Relaxed crystal structures

V6SiC4 (Cmcm), relaxed in r2SCAN:
{"group": "Cmcm", "cell": {"a": 2.99, "b": 9.808, "c": 15.241}, "sites": [["V", "4a", 0, 0, 0], ["V", "4c", 0, 0.1413, 0.25], ["V", "8f", 0, 0.2786, 0.5804], ["V", "8f", 0, 0.4607, 0.1513], ["Si", "4c", 0, 0.8339, 0.25], ["C", "8f", 0, 0.0894, 0.1231], ["C", "8f", 0, 0.3613, 0.0402]]}

Ta2V3Os (P63/mmc), relaxed in r2SCAN:
{"group": "P6_3/mmc", "cell": {"a": 5.018, "c": 8.315}, "sites": [["Ta", "4f", "1/3", "2/3", 0.0584], ["Os", "2a", 0, 0, 0], ["V", "6h", 0.8295, 0.659, 0.25]]}
